Relaxed point defects in TeSeBe2 (Pna21)

Each is one defect in a periodic cell, named by the atoms that it adds and removes. Nearby atoms may have rearranged, and its site needn't be the most stable one. Unless it was free, the lattice is the bulk crystal's, which may come from another functional.

Sb in place of one Te atom (Be32SbSe16Te15, charge -1), loosely relaxed in r2SCAN+rVV10:
64
Lattice="-6.5799 -7.6022 6.2789 6.5799 -7.6022 6.2789 -6.5799 7.6022 6.2789" pbc="T T T"
Te -0.562 -0.937 3.138
Be -0.47 -4.638 5.405
Be -3.754 0.842 5.394
Be -3.943 -2.759 5.582
Be -0.65 -1.055 5.563
Sb -6.01 -6.667 6.279
Te 0.573 -6.663 6.268
Te -2.718 -4.749 6.274
Te 3.864 -4.727 6.273
Se -6.073 -2.836 6.278
Se 0.515 -2.834 6.283
Se -2.779 -0.963 6.281
Te -6.014 0.946 6.271
Te -2.726 2.859 6.277
Se -6.067 4.758 6.282
Be 3.763 -8.452 8.53
Be -2.823 -8.439 8.53
Be -6.117 -2.965 8.526
Be 0.461 -2.951 8.534
Be -2.814 -0.845 8.534
Be -6.116 4.652 8.531
Be -5.93 -6.541 8.652
Be 0.65 -6.548 8.705
Be -2.645 -4.861 8.707
Be 3.943 -4.847 8.705
Be -5.931 1.055 8.711
Be -2.637 2.748 8.712
Te -3.855 -10.461 9.415
Te 2.723 -10.465 9.42
Te -0.562 -8.541 9.422
Se -3.798 -6.642 9.43
Se 2.778 -6.641 9.42
Se -7.096 -4.756 9.433
Se -0.511 -4.764 9.423
Te -3.859 -2.857 9.414
Te -7.136 -0.942 9.423
Te -0.569 -0.948 9.417
Se -3.803 0.959 9.427
Se -7.09 2.842 9.425
Be -0.431 -12.3 11.689
Be -3.75 -6.758 11.668
Be -7.05 -4.645 11.67
Be -0.457 -4.635 11.678
Be -10.391 0.839 11.682
Be -3.739 0.848 11.689
Be -3.939 -10.354 11.854
Be -0.64 -8.659 11.859
Be -10.52 -2.738 11.858
Be -3.936 -2.748 11.853
Be -7.231 -1.06 11.86
Be -0.622 -1.004 11.874
Se -2.774 -8.562 12.561
Te -6.01 -6.661 12.557
Te -2.716 -4.745 12.557
Se -6.063 -2.845 12.558
Se -9.346 -0.959 12.561
Se -2.785 -0.972 12.56
Be -2.816 -8.439 14.813
Be -6.115 -2.959 14.81
Be -5.938 -6.547 15.001
Be -2.643 -4.862 14.992
Te -3.859 -10.454 15.694
Se -3.798 -6.645 15.686
Se -7.097 -4.749 15.691

Sb in place of one Te atom (Be32SbSe16Te15, charge +1), loosely relaxed in r2SCAN+rVV10:
64
Lattice="-6.5799 -7.6022 6.2789 6.5799 -7.6022 6.2789 -6.5799 7.6022 6.2789" pbc="T T T"
Te -0.554 -0.909 3.107
Be -0.446 -4.706 5.359
Be -3.756 0.834 5.387
Be -3.993 -2.715 5.572
Be -0.646 -1.048 5.554
Te 0.559 -6.668 6.286
Sb -5.667 -6.304 6.34
Te -2.959 -4.837 6.327
Te 3.898 -4.768 6.284
Se 0.449 -2.887 6.269
Se -6.11 -2.75 6.285
Se -2.773 -0.976 6.273
Te -6.007 0.957 6.281
Te -2.716 2.836 6.279
Se -6.033 4.768 6.293
Be 3.766 -8.443 8.55
Be 0.462 -2.96 8.53
Be -6.118 -2.933 8.541
Be -2.832 -0.845 8.527
Be -2.82 -8.451 8.552
Be -6.121 4.664 8.555
Be -5.884 -6.494 8.741
Be 0.645 -6.541 8.721
Be 3.955 -4.87 8.722
Be -5.935 1.057 8.712
Be -2.644 2.75 8.705
Be -2.671 -4.869 8.775
Te -3.864 -10.469 9.414
Te 2.733 -10.455 9.429
Te -0.562 -8.537 9.403
Se 2.774 -6.649 9.418
Se -7.087 -4.733 9.444
Se -0.524 -4.75 9.416
Te -3.855 -2.852 9.433
Te -7.146 -0.93 9.417
Te -0.563 -0.921 9.432
Se -3.802 0.959 9.409
Se -7.106 2.848 9.423
Se -3.784 -6.657 9.483
Be -10.274 0.585 11.51
Be -0.428 -12.178 11.632
Be -3.751 0.873 11.646
Be -3.756 -6.773 11.711
Be -0.467 -4.659 11.665
Be -7.044 -4.645 11.679
Be -0.8 -1.367 11.735
Be -3.935 -10.396 11.841
Be -0.685 -8.61 11.832
Be -10.48 -2.787 11.823
Be -7.18 -1.086 11.837
Be -3.933 -2.763 11.854
Se -2.803 -8.589 12.553
Te -6.017 -6.667 12.563
Te -2.714 -4.743 12.555
Se -6.044 -2.849 12.564
Se -9.29 -1.035 12.571
Se -2.767 -0.924 12.563
Be -2.811 -8.481 14.782
Be -6.1 -2.943 14.807
Be -5.927 -6.512 14.992
Be -2.643 -4.841 14.983
Se -3.777 -6.668 15.629
Te -3.861 -10.481 15.674
Se -7.092 -4.735 15.675

Sb in place of one Te atom (Be32SbSe16Te15, atomic moments summing to 0.6 μB), loosely relaxed in r2SCAN+rVV10:
64
Lattice="-6.5799 -7.6022 6.2789 6.5799 -7.6022 6.2789 -6.5799 7.6022 6.2789" pbc="T T T"
Te -0.564 -0.939 3.144
Be -0.459 -4.664 5.385
Be -3.747 0.841 5.393
Be -3.93 -2.736 5.571
Be -0.63 -1.064 5.567
Te 0.575 -6.663 6.283
Sb -6.062 -6.615 6.322
Te -2.754 -4.763 6.283
Te 3.92 -4.779 6.273
Se 0.52 -2.872 6.279
Se -6.059 -2.797 6.282
Se -2.761 -0.962 6.279
Te -6.005 0.947 6.282
Te -2.713 2.854 6.276
Se -6.051 4.733 6.282
Be -2.83 -8.44 8.541
Be 3.769 -8.448 8.529
Be -6.114 -2.959 8.535
Be 0.465 -2.959 8.53
Be -2.815 -0.849 8.53
Be -6.115 4.653 8.534
Be -5.934 -6.531 8.714
Be 0.655 -6.544 8.717
Be -2.653 -4.862 8.724
Be 3.95 -4.858 8.717
Be -5.928 1.057 8.715
Be -2.64 2.749 8.707
Te -3.854 -10.466 9.417
Te 2.725 -10.456 9.418
Te -0.563 -8.537 9.406
Se -3.8 -6.645 9.437
Se 2.786 -6.646 9.421
Se -0.516 -4.762 9.415
Se -7.095 -4.747 9.446
Te -3.856 -2.854 9.417
Te -7.141 -0.939 9.409
Te -0.562 -0.946 9.408
Se -3.794 0.957 9.419
Se -7.095 2.843 9.419
Be -0.37 -12.21 11.632
Be -10.291 0.836 11.6
Be -3.752 -6.763 11.679
Be -0.459 -4.652 11.669
Be -7.037 -4.635 11.682
Be -3.733 0.836 11.669
Be -3.906 -10.367 11.846
Be -0.639 -8.634 11.842
Be -10.509 -2.762 11.848
Be -0.57 -1.063 11.843
Be -7.22 -1.048 11.839
Be -3.914 -2.742 11.85
Se -2.771 -8.57 12.559
Te -6.01 -6.661 12.554
Te -2.716 -4.748 12.555
Se -6.057 -2.822 12.556
Se -2.746 -0.953 12.555
Se -9.378 -0.945 12.56
Be -2.819 -8.459 14.806
Be -6.108 -2.946 14.801
Be -5.949 -6.547 14.983
Be -2.645 -4.845 14.986
Te -3.856 -10.467 15.692
Se -3.802 -6.647 15.667
Se -7.087 -4.742 15.672
